Relaxed structures: P-3m1 PtTe2(0001) on I222 Ag2BaSnS4(010)

4 cells of PtTe2(0001) on 1 of Ag2BaSnS4(010), with [1-100] along [100]; the film is strained by +0.1% and −2.2% in the plane and +2.0% along its normal. The learned potential PET-MAD placed the film on the substrate, for up to three pairs of terminations. DFT then relaxed up to 6 Å on each side of the interface, with the rest of the substrate held and the rest of the film rigid, and the same atoms of each slab alone.

The interface (14 Ag, 7 Ba, 12 Pt, 28 S, 7 Sn and 24 Te atoms), relaxed in r2SCAN+rVV10:
92
Lattice="6.8451 0 0 0 8.0893 0 0 0 53.76" pbc="T T F"
S 4.74 2.489 6.549
S 2.104 5.597 6.547
Sn 3.424 4.047 7.802
Ag 6.712 2.587 7.956
Ag 0.138 5.498 7.96
Ba 3.425 8.087 8.079
S 1.956 2.684 9.211
S 4.891 5.408 9.21
S 5.436 1.387 10.207
S 1.408 6.705 10.208
Ba 0 4.046 11.531
Sn 6.844 0.002 11.577
Ag 3.396 1.523 11.558
Ag 3.451 6.562 11.555
S 1.39 1.379 12.964
S 5.455 6.71 12.964
S 4.813 2.666 13.757
S 2.032 5.423 13.757
Ba 3.423 0 15.148
Ag 0 2.521 15.148
Sn 3.423 4.045 15.148
Ag 0 5.568 15.148
S 2.032 2.666 16.539
S 4.813 5.423 16.539
S 5.455 1.379 17.332
S 1.39 6.71 17.332
Sn 0 0 18.723
Ag 3.423 1.523 18.723
Ba 0 4.045 18.723
Ag 3.423 6.566 18.723
S 1.39 1.379 20.114
S 5.455 6.71 20.114
S 4.813 2.666 20.907
S 2.032 5.423 20.907
Ba 3.423 0 22.298
Ag 0 2.521 22.298
Sn 3.423 4.045 22.298
Ag 0 5.568 22.298
S 2.032 2.666 23.689
S 4.813 5.423 23.689
S 5.455 1.379 24.482
S 1.39 6.71 24.482
Sn 0.004 0.002 25.873
Ag 3.438 1.494 25.877
Ba 0.001 4.038 25.895
Ag 3.411 6.576 25.871
S 5.441 6.711 27.239
S 1.414 1.372 27.251
S 4.894 2.612 28.199
S 1.993 5.426 28.173
Ba 3.428 8.069 29.444
Ag 6.795 5.5 29.456
Ag 0.06 2.589 29.551
Sn 3.435 4.019 29.553
S 4.819 5.517 30.821
S 2.087 2.517 30.853
Te 3.079 0.373 33.463
Te 6.452 2.434 33.463
Te 3.034 4.501 33.53
Te 6.498 6.519 33.493
Pt 0.764 0.429 34.881
Pt 4.179 2.444 34.871
Pt 0.751 4.466 34.889
Pt 4.19 6.487 34.912
Te 5.328 0.437 36.258
Te 1.894 2.449 36.252
Te 5.303 4.453 36.257
Te 1.885 6.49 36.251
Te 2.967 0.425 38.909
Te 6.389 2.447 38.909
Te 2.967 4.469 38.909
Te 6.389 6.492 38.909
Pt 0.671 0.426 40.299
Pt 4.093 2.448 40.299
Pt 0.671 4.471 40.299
Pt 4.093 6.493 40.299
Te 5.222 0.426 41.688
Te 1.8 2.448 41.688
Te 5.222 4.47 41.688
Te 1.8 6.492 41.688
Te 2.896 0.417 44.38
Te 6.319 2.439 44.38
Te 2.896 4.462 44.38
Te 6.319 6.484 44.38
Pt 0.597 0.417 45.763
Pt 4.02 2.439 45.763
Pt 0.597 4.462 45.763
Pt 4.02 6.484 45.763
Te 5.141 0.416 47.17
Te 1.719 2.439 47.17
Te 5.141 4.461 47.17
Te 1.719 6.483 47.17

The slab of I222 Ag2BaSnS4(010) alone (14 Ag, 7 Ba, 28 S and 7 Sn atoms), relaxed in r2SCAN+rVV10:
56
Lattice="6.8451 0 0 0 8.0893 0 0 0 38.4" pbc="T T F"
S 4.74 2.489 7.026
S 2.104 5.597 7.024
Sn 3.424 4.047 8.279
Ag 6.712 2.587 8.433
Ag 0.138 5.498 8.437
Ba 3.425 8.087 8.556
S 1.956 2.684 9.688
S 4.891 5.408 9.687
S 5.436 1.387 10.684
S 1.408 6.705 10.685
Ag 3.396 1.523 12.035
Ba 0 4.046 12.008
Ag 3.451 6.562 12.032
Sn 6.844 0.002 12.054
S 1.39 1.379 13.441
S 5.455 6.71 13.441
S 4.813 2.666 14.234
S 2.032 5.423 14.234
Ba 3.423 0 15.625
Ag 0 2.521 15.625
Sn 3.423 4.045 15.625
Ag 0 5.568 15.625
S 2.032 2.666 17.016
S 4.813 5.423 17.016
S 5.455 1.379 17.809
S 1.39 6.71 17.809
Sn 0 0 19.2
Ag 3.423 1.523 19.2
Ba 0 4.045 19.2
Ag 3.423 6.566 19.2
S 1.39 1.379 20.591
S 5.455 6.71 20.591
S 4.813 2.666 21.384
S 2.032 5.423 21.384
Ba 3.423 0 22.775
Ag 0 2.521 22.775
Sn 3.423 4.045 22.775
Ag 0 5.568 22.775
S 2.032 2.666 24.166
S 4.813 5.423 24.166
S 5.455 1.379 24.959
S 1.39 6.71 24.959
Sn 0 0 26.342
Ag 3.447 1.52 26.36
Ba 0 4.045 26.378
Ag 3.403 6.569 26.353
S 1.41 1.382 27.709
S 5.435 6.708 27.71
S 4.903 2.685 28.724
S 1.942 5.402 28.726
Ba 3.422 8.088 29.841
Ag 0.149 2.6 29.964
Ag 6.7 5.482 29.972
Sn 3.423 4.043 30.13
S 2.111 2.49 31.384
S 4.734 5.597 31.385

The strained slab of P-3m1 PtTe2(0001) alone (12 Pt and 24 Te atoms), relaxed in r2SCAN+rVV10:
36
Lattice="6.8451 0 0 0 8.0893 0 0 0 26.88" pbc="T T F"
Te 3.074 0.416 6.598
Te 6.496 2.439 6.599
Te 3.074 4.461 6.598
Te 6.496 6.483 6.599
Pt 0.777 0.416 8.003
Pt 4.199 2.438 8.003
Pt 0.777 4.461 8.003
Pt 4.199 6.483 8.003
Te 5.33 0.416 9.367
Te 1.908 2.439 9.368
Te 5.331 4.461 9.367
Te 1.908 6.483 9.368
Te 2.987 0.42 12.054
Te 6.41 2.442 12.054
Te 2.987 4.464 12.054
Te 6.41 6.487 12.054
Pt 0.691 0.421 13.443
Pt 4.114 2.443 13.443
Pt 0.691 4.466 13.443
Pt 4.114 6.488 13.443
Te 5.243 0.421 14.833
Te 1.82 2.443 14.833
Te 5.243 4.465 14.833
Te 1.82 6.488 14.833
Te 2.917 0.412 17.525
Te 6.339 2.435 17.525
Te 2.917 4.457 17.525
Te 6.339 6.479 17.525
Pt 0.618 0.412 18.907
Pt 4.04 2.435 18.907
Pt 0.618 4.457 18.907
Pt 4.04 6.479 18.907
Te 5.162 0.411 20.315
Te 1.739 2.434 20.315
Te 5.162 4.456 20.315
Te 1.739 6.478 20.315
